Relaxed structures from a DFT study of these cases:
- Ru on Al's site in CuAl2 (I4/mcm)
- Ru on Cu's site in CuAl2 (I4/mcm)

They can include metastable forms and reference structures, such as a clean host or a free molecule. Learned potentials proposed many of the starting structures, and made any amorphous part.

A periodic cell (Al128Cu63Ru), relaxed in r2SCAN:
192
Lattice="-12.0028 0 -9.6007 0 12.0028 -9.6007 12.0028 0 -9.6007" pbc="T T T"
Al 0.965 9.95 -26.359
Al -2.053 11.037 -26.359
Al 0.962 8.047 -24.007
Al -0.958 9.949 -23.973
Al -3.956 11.041 -24.007
Al 2.054 11.044 -23.973
Cu 0 6.011 -22.804
Cu -3.007 9 -22.8
Cu 3.003 8.996 -22.8
Al 0.961 3.978 -21.604
Al 2.051 6.953 -21.603
Al -0.959 8.054 -21.607
Al -5.05 9.951 -21.603
Al 0.96 9.959 -21.594
Al -8.024 11.042 -21.604
Al -2.044 11.043 -21.594
Al 3.949 11.043 -21.607
Cu 0 6.025 -20.402
Cu -3.004 8.998 -20.402
Cu 3.004 8.998 -20.402
Al 0.937 2.03 -19.207
Al -0.961 3.978 -19.199
Al -3.962 5.041 -19.2
Al 2.04 5.041 -19.198
Al -2.051 6.953 -19.2
Al 3.957 6.955 -19.2
Al -5.047 8.046 -19.2
Al 6.961 8.041 -19.2
Al 0.959 8.054 -19.196
Al -6.962 9.963 -19.198
Al -0.96 9.959 -19.21
Al 5.05 9.951 -19.2
Al -3.949 11.043 -19.196
Al 2.044 11.043 -19.21
Al 8.024 11.042 -19.199
Al -9.973 11.066 -19.207
Cu -2.989 2.99 -18.007
Cu 2.99 2.989 -18.007
Cu -6.001 6.001 -18.001
Cu 0 6.011 -17.999
Cu 6.001 6.001 -18.001
Cu -9.014 9.013 -18.007
Cu -3.003 8.996 -18.003
Cu 3.007 9 -18.003
Cu 9.013 9.014 -18.007
Cu 0 0 -17.894
Al 2.053 0.965 -16.758
Al -0.965 2.053 -16.758
Al -5.039 3.958 -16.804
Al 0.957 3.954 -16.812
Al 6.955 3.956 -16.799
Al -8.047 5.048 -16.799
Al -2.05 5.047 -16.803
Al 3.958 5.039 -16.804
Al -3.956 6.955 -16.799
Al 2.05 6.951 -16.799
Al 8.045 6.964 -16.804
Al -6.964 8.045 -16.804
Al -0.962 8.047 -16.796
Al 5.048 8.047 -16.799
Al 0.958 9.949 -16.83
Al -5.052 9.952 -16.799
Al 6.956 9.953 -16.803
Al -8.048 11.046 -16.812
Al -2.054 11.044 -16.83
Al 3.956 11.041 -16.796
Cu 0 0 -15.556
Cu -3.009 3 -15.599
Cu 3 3.009 -15.599
Cu -6.001 6.001 -15.601
Cu 0 6.001 -15.601
Cu 6.001 6.001 -15.601
Cu -8.994 9.003 -15.599
Cu -3.009 9.003 -15.603
Cu 3 8.994 -15.603
Cu 9.003 8.994 -15.599
Al -2.054 0.958 -14.372
Al 3.956 0.962 -14.407
Al 6.956 2.05 -14.399
Al -5.052 2.05 -14.404
Al 0.958 2.054 -14.372
Al -6.964 3.958 -14.398
Al -0.962 3.956 -14.407
Al 5.048 3.956 -14.404
Al -9.953 5.047 -14.399
Al -3.956 5.048 -14.404
Al 8.045 5.039 -14.398
Al 2.05 5.052 -14.404
Al -8.047 6.955 -14.404
Al -2.05 6.956 -14.399
Al 3.958 6.964 -14.398
Al 9.952 6.951 -14.404
Al -5.039 8.045 -14.398
Al 0.957 8.048 -14.39
Al 6.955 8.047 -14.404
Al -6.951 9.952 -14.404
Al -0.965 9.95 -14.444
Al 5.047 9.953 -14.399
Al -3.954 11.046 -14.39
Al 2.053 11.037 -14.444
Cu -5.992 0 -13.203
Cu 0 0 -13.189
Cu 5.992 0 -13.203
Cu -9.014 2.99 -13.195
Cu -3.003 3.007 -13.199
Cu 3.007 3.003 -13.199
Cu 9.013 2.989 -13.195
Cu -6.001 6.001 -13.202
Cu 0 5.992 -13.203
Cu 6.001 6.001 -13.202
Cu -2.989 9.013 -13.195
Cu 2.99 9.014 -13.195
Al -3.949 0.959 -12.007
Al 2.044 0.96 -11.993
Al 8.024 0.961 -12.003
Al -6.962 2.04 -12.004
Al -0.96 2.044 -11.993
Al 5.05 2.051 -12.002
Al 0.959 3.949 -12.007
Al -5.047 3.957 -12.002
Al 6.961 3.962 -12.002
Al -8.041 5.041 -12.002
Al -2.051 5.05 -12.002
Al 3.957 5.047 -12.002
Al 9.963 5.041 -12.004
Al -3.962 6.961 -12.002
Al 2.04 6.962 -12.004
Al 8.046 6.955 -12.002
Al -6.955 8.046 -12.002
Al -0.961 8.024 -12.003
Al 5.041 8.041 -12.002
Al -5.041 9.963 -12.004
Al 0.937 9.973 -11.996
Al -2.03 11.066 -11.996
Cu -5.978 0 -10.801
Cu 0 0 -10.801
Cu 5.978 0 -10.801
Cu -8.99 3.012 -10.801
Cu -3.004 3.004 -10.801
Cu 3.004 3.004 -10.801
Cu 8.99 3.012 -10.801
Cu -6.001 6.001 -10.801
Cu 0 5.978 -10.801
Cu 6.001 6.001 -10.801
Cu -3.012 8.99 -10.801
Cu 3.012 8.99 -10.801
Al 9.973 0.937 -9.606
Al -8.024 0.961 -9.598
Al -2.044 0.96 -9.609
Al 3.949 0.959 -9.595
Al 0.96 2.044 -9.609
Al 6.962 2.04 -9.598
Al -5.05 2.051 -9.599
Al -0.959 3.949 -9.595
Al -6.961 3.962 -9.6
Al 5.047 3.957 -9.599
Al -3.957 5.047 -9.599
Al 2.051 5.05 -9.599
Al -2.04 6.962 -9.598
Al 3.962 6.961 -9.6
Al 0.961 8.024 -9.598
Al -0.937 9.973 -9.606
Cu -5.992 0 -8.398
Cu 0 0 -8.413
Cu 5.992 0 -8.398
Cu -3.007 3.003 -8.402
Cu 3.003 3.007 -8.402
Cu 0 5.992 -8.398
Al -3.956 0.962 -7.195
Al 2.054 0.958 -7.229
Al 8.048 0.957 -7.211
Al -6.956 2.05 -7.202
Al -0.958 2.054 -7.229
Al 5.052 2.05 -7.198
Al 0.962 3.956 -7.195
Al -2.05 5.052 -7.198
Al 2.05 6.956 -7.202
Al -0.957 8.048 -7.211
Cu -6.001 0 -6
Cu 0 0 -6.045
Cu 6.001 0 -6
Cu -3 3.009 -6.003
Cu 3.009 3 -6.003
Cu 0 6.001 -6
Al -2.053 0.965 -4.843
Al 3.954 0.957 -4.79
Al 0.965 2.053 -4.843
Al -0.957 3.954 -4.79
Cu 0 0 -3.707
Al 2.03 0.937 -2.395
Al -0.937 2.03 -2.395
Ru 0 0 -1.2

A periodic cell (Al127Cu64Ru), relaxed in r2SCAN:
192
Lattice="-12.0028 0 -9.6007 0 12.0028 -9.6007 12.0028 0 -9.6007" pbc="T T T"
Al 0.958 8.054 -24.017
Al -0.948 9.96 -24.017
Al -3.957 11.045 -24.01
Al 2.045 11.047 -24.01
Cu 0.003 6.015 -22.81
Cu -2.987 9.005 -22.81
Cu 2.995 9.006 -22.805
Cu -6.01 11.995 -22.802
Cu 0.004 11.997 -22.805
Al 0.961 3.981 -21.602
Al -2.039 5.052 -21.602
Al -3.95 6.963 -21.602
Al 2.04 6.965 -21.602
Al 5.03 8.04 -21.602
Al -0.951 8.051 -21.602
Al 6.939 9.95 -21.602
Al -5.021 9.963 -21.602
Al 0.951 9.953 -21.602
Al -2.037 11.042 -21.602
Al 3.961 11.047 -21.602
Cu 0.003 6.015 -20.394
Cu -2.987 9.005 -20.394
Cu 2.995 9.006 -20.398
Cu -6.01 11.995 -20.402
Cu 0.004 11.997 -20.398
Al -10.072 10.933 -19.4
Al 0.95 2.048 -19.201
Al -0.957 3.973 -19.197
Al 2.042 5.045 -19.193
Al -3.951 5.051 -19.198
Al -2.037 6.965 -19.189
Al 3.955 6.96 -19.196
Al -5.029 8.046 -19.197
Al 6.942 8.044 -19.196
Al 0.958 8.054 -19.187
Al -6.954 9.952 -19.201
Al -0.948 9.96 -19.187
Al 5.039 9.963 -19.199
Al -3.957 11.045 -19.193
Al 2.045 11.047 -19.193
Al 8.043 11.042 -19.21
Cu 0.006 0.012 -18.009
Cu -3 3.003 -18.001
Cu 2.998 2.987 -18.006
Cu -5.999 6.002 -18.001
Cu 0.004 6.015 -17.982
Cu 5.997 5.999 -18
Cu -8.99 9.008 -18.009
Cu -2.987 9.007 -17.982
Cu 3.003 9.003 -17.994
Cu 9.028 9.01 -18.023
Cu -6.015 12 -18.006
Cu 5.998 12.001 -17.998
Al 2.046 0.95 -16.805
Al -0.953 2.05 -16.799
Al -5.044 3.958 -16.801
Al 0.957 3.966 -16.792
Al -2.041 5.049 -16.791
Al 3.955 5.04 -16.799
Al -3.954 6.961 -16.791
Al 2.054 6.967 -16.781
Al 8.049 6.961 -16.812
Al -6.952 8.049 -16.799
Al 5.05 8.049 -16.803
Al -0.934 8.068 -16.777
Al -11.012 9.993 -16.841
Al -5.036 9.959 -16.792
Al 0.991 9.993 -16.761
Al 6.967 9.959 -16.811
Al -8.052 11.048 -16.805
Al 3.951 11.048 -16.797
Al -2.035 11.056 -16.781
Al 9.967 11.056 -16.821
Cu 0.001 0.002 -15.609
Cu -3.003 2.996 -15.602
Cu 2.999 2.997 -15.605
Cu -6.006 5.999 -15.602
Cu 0.008 6.027 -15.58
Cu 6.004 6.002 -15.601
Cu -9 9.003 -15.609
Cu -2.975 9.01 -15.58
Cu 3.013 9.008 -15.593
Cu 9.016 9.007 -15.62
Cu -6.005 12.001 -15.605
Cu 5.988 12 -15.597
Al -2.042 0.955 -14.407
Al 3.957 0.957 -14.408
Al -5.054 2.041 -14.4
Al 0.961 2.039 -14.403
Al 6.957 2.042 -14.408
Al -6.961 3.948 -14.4
Al -0.958 3.942 -14.406
Al 5.043 3.957 -14.408
Al -9.96 5.045 -14.409
Al -3.97 5.033 -14.397
Al 2.04 5.042 -14.392
Al 8.052 5.051 -14.404
Al -2.065 6.937 -14.39
Al 3.964 6.947 -14.4
Al -8.047 6.96 -14.407
Al 9.965 6.965 -14.414
Al -5.061 8.044 -14.406
Al 6.974 8.046 -14.405
Al -6.963 9.963 -14.403
Al 5.049 9.952 -14.402
Al -3.96 11.042 -14.392
Al 0.98 8.084 -14.335
Al -0.918 9.982 -14.335
Al 1.931 10.933 -14.203
Cu 6.008 0.003 -13.201
Cu -9.01 2.992 -13.201
Cu -3.007 2.987 -13.2
Cu 3.003 3.007 -13.201
Cu 8.991 3.01 -13.203
Cu -6.015 5.995 -13.2
Cu -0.016 5.968 -13.202
Cu 6.01 5.99 -13.203
Cu -3.035 8.986 -13.202
Cu 3.07 8.955 -13.191
Al -3.965 0.946 -12.001
Al 8.069 0.943 -12.001
Al 2.045 0.96 -12.001
Al -6.975 2.027 -12.001
Al -0.962 2.029 -12.001
Al 5.048 2.047 -12.001
Al 11.034 2.094 -12.001
Al -5.062 3.94 -12.001
Al 0.948 3.938 -12.001
Al 6.958 3.958 -12.001
Al -8.056 5.037 -12.001
Al -2.055 5.034 -12.001
Al 3.944 5.068 -12.001
Al -3.968 6.947 -12.001
Al 1.986 7.014 -12.001
Al -0.993 8.009 -12.001
Al 5.095 8.033 -12.001
Ru 0.736 9.738 -12.001
Al -1.988 10.988 -12.001
Al 3.937 11.019 -12.001
Cu 6.008 0.003 -10.801
Cu -9.01 2.992 -10.801
Cu -3.007 2.987 -10.802
Cu 3.003 3.007 -10.801
Cu 8.991 3.01 -10.799
Cu -6.015 5.995 -10.802
Cu -0.016 5.968 -10.8
Cu 6.01 5.99 -10.799
Cu -3.035 8.986 -10.8
Cu 3.07 8.955 -10.811
Al 0.98 8.084 -9.667
Al -0.918 9.982 -9.667
Al -8.117 0.885 -9.616
Al -2.042 0.955 -9.595
Al 3.957 0.957 -9.594
Al 9.947 0.963 -9.602
Al -5.054 2.041 -9.602
Al 0.961 2.039 -9.599
Al 6.957 2.042 -9.594
Al -6.961 3.948 -9.602
Al -0.958 3.942 -9.596
Al 5.043 3.957 -9.594
Al -3.97 5.033 -9.604
Al 2.04 5.042 -9.609
Al -2.065 6.937 -9.612
Al 3.964 6.947 -9.602
Cu 0.001 0.002 -8.393
Cu -3.003 2.996 -8.4
Cu 2.999 2.997 -8.397
Cu 0.008 6.027 -8.422
Al 2.046 0.95 -7.196
Al -3.962 0.954 -7.198
Al 8.041 0.954 -7.203
Al -6.96 2.042 -7.213
Al -0.953 2.05 -7.203
Al 5.043 2.042 -7.188
Al -5.044 3.958 -7.2
Al 0.957 3.966 -7.21
Al -2.041 5.049 -7.211
Al 3.955 5.04 -7.203
Al 2.054 6.967 -7.22
Al -0.934 8.068 -7.224
Cu 0.006 0.012 -5.993
Cu -3 3.003 -6.001
Cu 2.998 2.987 -5.996
Cu 0.004 6.015 -6.02
Al 3.886 0.885 -4.786
Al -2.055 0.963 -4.799
Al 0.95 2.048 -4.801
Al -0.957 3.973 -4.804
Cu -0.047 0.069 -3.59
Al 2.017 0.936 -2.4
Cu -0.047 0.069 -1.21
